Relaxed crystal structures

Pt2TiGe (I4/mmm), relaxed in r2SCAN:
{"group": "I4/mmm", "cell": {"a": 3.872, "c": 16.245}, "sites": [["Pt", "4c", 0, 0.5, 0], ["Pt", "4d", 0, 0.5, 0.25], ["Ti", "4e", 0, 0, 0.1303], ["Ge", "4e", 0, 0, 0.3805]]}

Pt2TiGe (P63/mmc), relaxed in r2SCAN:
{"group": "P6_3/mmc", "cell": {"a": 4.214, "c": 8.372}, "sites": [["Ge", "2a", 0, 0, 0], ["Ti", "2c", "1/3", "2/3", 0.25], ["Pt", "4f", "1/3", "2/3", 0.5889]]}

Pt2TiGe (Pnma), relaxed in r2SCAN:
{"group": "Pnma", "cell": {"a": 6.893, "b": 6.904, "c": 5.374}, "sites": [["Pt", "8d", 0.2196, 0.0436, 0.055], ["Ti", "4c", 0.0408, 0.25, 0.6496], ["Ge", "4c", 0.4138, 0.25, 0.3539]]}

Pt2TiGe (Pmm2), relaxed in r2SCAN:
{"group": "Pmm2", "cell": {"a": 4.042, "b": 4.055, "c": 20.292}, "sites": [["Ti", "1a", 0, 0, 0], ["Ge", "1d", 0.5, 0.5, 0.0009], ["Pt", "1b", 0, 0.5, 0.0799], ["Ti", "1d", 0.5, 0.5, 0.1566], ["Ge", "1a", 0, 0, 0.1565], ["Pt", "1c", 0.5, 0, 0.2333], ["Ti", "1a", 0, 0, 0.3108], ["Ge", "1d", 0.5, 0.5, 0.3098], ["Pt", "1b", 0, 0.5, 0.3871], ["Ti", "1d", 0.5, 0.5, 0.4641], ["Ge", "1a", 0, 0, 0.4676], ["Pt", "1b", 0, 0.5, 0.5724], ["Pt", "1c", 0.5, 0, 0.5403], ["Ge", "1d", 0.5, 0.5, 0.6407], ["Pt", "1b", 0, 0.5, 0.7209], ["Pt", "1c", 0.5, 0, 0.7218], ["Pt", "1a", 0, 0, 0.8136], ["Ti", "1d", 0.5, 0.5, 0.814], ["Pt", "1b", 0, 0.5, 0.9012], ["Pt", "1c", 0.5, 0, 0.9207]]}

Pt2TiGe (Fm-3m), relaxed in r2SCAN:
{"group": "Fm-3m", "cell": {"a": 6.294}, "sites": [["Ti", "4a", 0, 0, 0], ["Ge", "4b", 0.5, 0.5, 0.5], ["Pt", "8c", 0.25, 0.25, 0.25]]}

Pt2TiGe (I4/mmm), relaxed in r2SCAN:
{"group": "I4/mmm", "cell": {"a": 4.806, "c": 5.37}, "sites": [["Pt", "4d", 0, 0.5, 0.25], ["Ti", "2a", 0, 0, 0], ["Ge", "2b", 0, 0, 0.5]]}

Pt2TiGe (Cmcm), relaxed in r2SCAN:
{"group": "Cmcm", "cell": {"a": 6.769, "b": 6.761, "c": 5.377}, "sites": [["Pt", "8e", 0.2215, 0, 0], ["Ti", "4c", 0, 0.2797, 0.25], ["Ge", "4c", 0, 0.7261, 0.25]]}

Pt2TiGe (Pmm2), relaxed in r2SCAN:
{"group": "Pmm2", "cell": {"a": 4.027, "b": 4.106, "c": 16.362}, "sites": [["Ti", "1a", 0, 0, 0], ["Ge", "1d", 0.5, 0.5, -0.0006], ["Pt", "1b", 0, 0.5, 0.0973], ["Ti", "1d", 0.5, 0.5, 0.1934], ["Ge", "1a", 0, 0, 0.1907], ["Pt", "1c", 0.5, 0, 0.2867], ["Ti", "1a", 0, 0, 0.3826], ["Ge", "1d", 0.5, 0.5, 0.3812], ["Pt", "1b", 0, 0.5, 0.4717], ["Ge", "1a", 0, 0, 0.5626], ["Pt", "1b", 0, 0.5, 0.6531], ["Pt", "1c", 0.5, 0, 0.6568], ["Pt", "1a", 0, 0, 0.7711], ["Ti", "1d", 0.5, 0.5, 0.7662], ["Pt", "1b", 0, 0.5, 0.8766], ["Pt", "1c", 0.5, 0, 0.9017]]}

Pt2TiGe (Imm2), no spin, relaxed in r2SCAN:
{"group": "Imm2", "cell": {"a": 4.033, "b": 4.123, "c": 32.59}, "sites": [["Ti", "2a", 0, 0, 0], ["Ge", "2a", 0, 0, 0.4995], ["Pt", "2b", 0, 0.5, 0.0484], ["Ti", "2a", 0, 0, 0.5966], ["Ge", "2a", 0, 0, 0.0951], ["Pt", "2b", 0, 0.5, 0.6433], ["Ti", "2a", 0, 0, 0.191], ["Ge", "2a", 0, 0, 0.6907], ["Pt", "2b", 0, 0.5, 0.2359], ["Ge", "2a", 0, 0, 0.279], ["Pt", "2b", 0, 0.5, 0.3253], ["Pt", "2b", 0, 0.5, 0.8295], ["Pt", "2a", 0, 0, 0.8844], ["Ti", "2a", 0, 0, 0.3845], ["Pt", "2b", 0, 0.5, 0.9381], ["Pt", "2b", 0, 0.5, 0.4514]]}

Pt2TiGe (Pmm2), relaxed in r2SCAN:
{"group": "Pmm2", "cell": {"a": 4.072, "b": 4.086, "c": 80.488}, "sites": [["Ti", "1a", 0, 0, 0], ["Ge", "1d", 0.5, 0.5, 0.0001], ["Pt", "1b", 0, 0.5, 0.02], ["Ti", "1d", 0.5, 0.5, 0.0391], ["Ge", "1a", 0, 0, 0.039], ["Pt", "1c", 0.5, 0, 0.0582], ["Ti", "1a", 0, 0, 0.0775], ["Ge", "1d", 0.5, 0.5, 0.0774], ["Pt", "1b", 0, 0.5, 0.0966], ["Ti", "1d", 0.5, 0.5, 0.1158], ["Ge", "1a", 0, 0, 0.1158], ["Pt", "1c", 0.5, 0, 0.135], ["Ti", "1a", 0, 0, 0.1542], ["Ge", "1d", 0.5, 0.5, 0.1542], ["Pt", "1b", 0, 0.5, 0.1734], ["Ti", "1d", 0.5, 0.5, 0.1926], ["Ge", "1a", 0, 0, 0.1925], ["Pt", "1c", 0.5, 0, 0.2118], ["Ti", "1a", 0, 0, 0.231], ["Ge", "1d", 0.5, 0.5, 0.2309], ["Pt", "1b", 0, 0.5, 0.2501], ["Ti", "1d", 0.5, 0.5, 0.2694], ["Ge", "1a", 0, 0, 0.2693], ["Pt", "1c", 0.5, 0, 0.2885], ["Ti", "1a", 0, 0, 0.3078], ["Ge", "1d", 0.5, 0.5, 0.3077], ["Pt", "1b", 0, 0.5, 0.3269], ["Ti", "1d", 0.5, 0.5, 0.3462], ["Ge", "1a", 0, 0, 0.3461], ["Pt", "1c", 0.5, 0, 0.3653], ["Ti", "1a", 0, 0, 0.3846], ["Ge", "1d", 0.5, 0.5, 0.3845], ["Pt", "1b", 0, 0.5, 0.4037], ["Ti", "1d", 0.5, 0.5, 0.4229], ["Ge", "1a", 0, 0, 0.4229], ["Pt", "1c", 0.5, 0, 0.4421], ["Ti", "1a", 0, 0, 0.4613], ["Ge", "1d", 0.5, 0.5, 0.4612], ["Pt", "1b", 0, 0.5, 0.4805], ["Ti", "1d", 0.5, 0.5, 0.4998], ["Ge", "1a", 0, 0, 0.4996], ["Pt", "1c", 0.5, 0, 0.5189], ["Ti", "1a", 0, 0, 0.5381], ["Ge", "1d", 0.5, 0.5, 0.5382], ["Pt", "1b", 0, 0.5, 0.5563], ["Ge", "1a", 0, 0, 0.5749], ["Pt", "1b", 0, 0.5, 0.5933], ["Pt", "1c", 0.5, 0, 0.594], ["Pt", "1a", 0, 0, 0.6169], ["Ti", "1d", 0.5, 0.5, 0.6166], ["Pt", "1b", 0, 0.5, 0.6399], ["Pt", "1c", 0.5, 0, 0.64], ["Ge", "1a", 0, 0, 0.6588], ["Pt", "1b", 0, 0.5, 0.678], ["Pt", "1c", 0.5, 0, 0.6779], ["Pt", "1a", 0, 0, 0.701], ["Ti", "1d", 0.5, 0.5, 0.7009], ["Pt", "1b", 0, 0.5, 0.7241], ["Pt", "1c", 0.5, 0, 0.7241], ["Ge", "1a", 0, 0, 0.743], ["Pt", "1b", 0, 0.5, 0.7621], ["Pt", "1c", 0.5, 0, 0.7621], ["Pt", "1a", 0, 0, 0.7851], ["Ti", "1d", 0.5, 0.5, 0.7851], ["Pt", "1b", 0, 0.5, 0.8082], ["Pt", "1c", 0.5, 0, 0.8082], ["Ge", "1a", 0, 0, 0.8272], ["Pt", "1b", 0, 0.5, 0.8462], ["Pt", "1c", 0.5, 0, 0.8462], ["Pt", "1a", 0, 0, 0.8692], ["Ti", "1d", 0.5, 0.5, 0.8693], ["Pt", "1b", 0, 0.5, 0.8923], ["Pt", "1c", 0.5, 0, 0.8923], ["Ge", "1a", 0, 0, 0.9114], ["Pt", "1b", 0, 0.5, 0.9303], ["Pt", "1c", 0.5, 0, 0.9303], ["Pt", "1a", 0, 0, 0.9535], ["Ti", "1d", 0.5, 0.5, 0.9532], ["Pt", "1b", 0, 0.5, 0.9752], ["Pt", "1c", 0.5, 0, 0.9799]]}

Pt2TiGe (Imm2), relaxed in r2SCAN:
{"group": "Imm2", "cell": {"a": 4.1, "b": 4.074, "c": 32.484}, "sites": [["Ti", "2a", 0, 0, 0], ["Ge", "2a", 0, 0, 0.4983], ["Pt", "2b", 0, 0.5, 0.0476], ["Ti", "2a", 0, 0, 0.5952], ["Ge", "2a", 0, 0, 0.0954], ["Pt", "2b", 0, 0.5, 0.6422], ["Ti", "2a", 0, 0, 0.1899], ["Ge", "2a", 0, 0, 0.6909], ["Pt", "2b", 0, 0.5, 0.235], ["Ge", "2a", 0, 0, 0.2805], ["Pt", "2b", 0, 0.5, 0.327], ["Pt", "2b", 0, 0.5, 0.8289], ["Pt", "2a", 0, 0, 0.3861], ["Ti", "2a", 0, 0, 0.8816], ["Pt", "2b", 0, 0.5, 0.9389], ["Pt", "2b", 0, 0.5, 0.4507]]}

Pt2TiGe (Pmm2), relaxed in r2SCAN:
{"group": "Pmm2", "cell": {"a": 4.018, "b": 4.104, "c": 20.081}, "sites": [["Ti", "1a", 0, 0, 0], ["Ge", "1d", 0.5, 0.5, -0.0004], ["Pt", "1b", 0, 0.5, 0.0804], ["Ti", "1d", 0.5, 0.5, 0.1579], ["Ge", "1a", 0, 0, 0.1561], ["Pt", "1c", 0.5, 0, 0.2346], ["Ti", "1a", 0, 0, 0.3129], ["Ge", "1d", 0.5, 0.5, 0.3107], ["Pt", "1b", 0, 0.5, 0.3889], ["Ti", "1d", 0.5, 0.5, 0.4707], ["Ge", "1a", 0, 0, 0.4673], ["Pt", "1b", 0, 0.5, 0.5722], ["Pt", "1c", 0.5, 0, 0.5466], ["Ge", "1a", 0, 0, 0.6414], ["Pt", "1b", 0, 0.5, 0.7185], ["Pt", "1c", 0.5, 0, 0.7187], ["Pt", "1a", 0, 0, 0.8126], ["Ti", "1d", 0.5, 0.5, 0.8106], ["Pt", "1b", 0, 0.5, 0.8996], ["Pt", "1c", 0.5, 0, 0.9183]]}

Pt2TiGe (Pmmn), relaxed in r2SCAN:
{"group": "Pmmn", "origin": 2, "cell": {"a": 4.071, "b": 4.074, "c": 48.86}, "sites": [["Pt", "2a", 0.25, 0.25, 0], ["Pt", "2a", 0.25, 0.25, 0.0773], ["Pt", "2a", 0.25, 0.25, 0.1544], ["Pt", "2a", 0.25, 0.25, 0.2151], ["Pt", "2a", 0.25, 0.25, 0.3404], ["Pt", "2a", 0.25, 0.25, 0.4669], ["Pt", "2a", 0.25, 0.25, 0.5961], ["Pt", "2a", 0.25, 0.25, 0.723], ["Pt", "2a", 0.25, 0.25, 0.847], ["Pt", "2a", 0.25, 0.25, 0.9228], ["Pt", "2b", 0.25, 0.75, 0.8852], ["Pt", "2b", 0.25, 0.75, 0.9607], ["Ti", "2b", 0.25, 0.75, 0.0373], ["Ti", "2b", 0.25, 0.75, 0.1168], ["Ti", "2b", 0.25, 0.75, 0.3085], ["Ti", "2b", 0.25, 0.75, 0.4356], ["Ti", "2b", 0.25, 0.75, 0.6281], ["Ti", "2b", 0.25, 0.75, 0.7547], ["Ge", "2b", 0.25, 0.75, 0.2449], ["Ge", "2b", 0.25, 0.75, 0.372], ["Ge", "2b", 0.25, 0.75, 0.499], ["Ge", "2b", 0.25, 0.75, 0.5649], ["Ge", "2b", 0.25, 0.75, 0.6913], ["Ge", "2b", 0.25, 0.75, 0.8155]]}
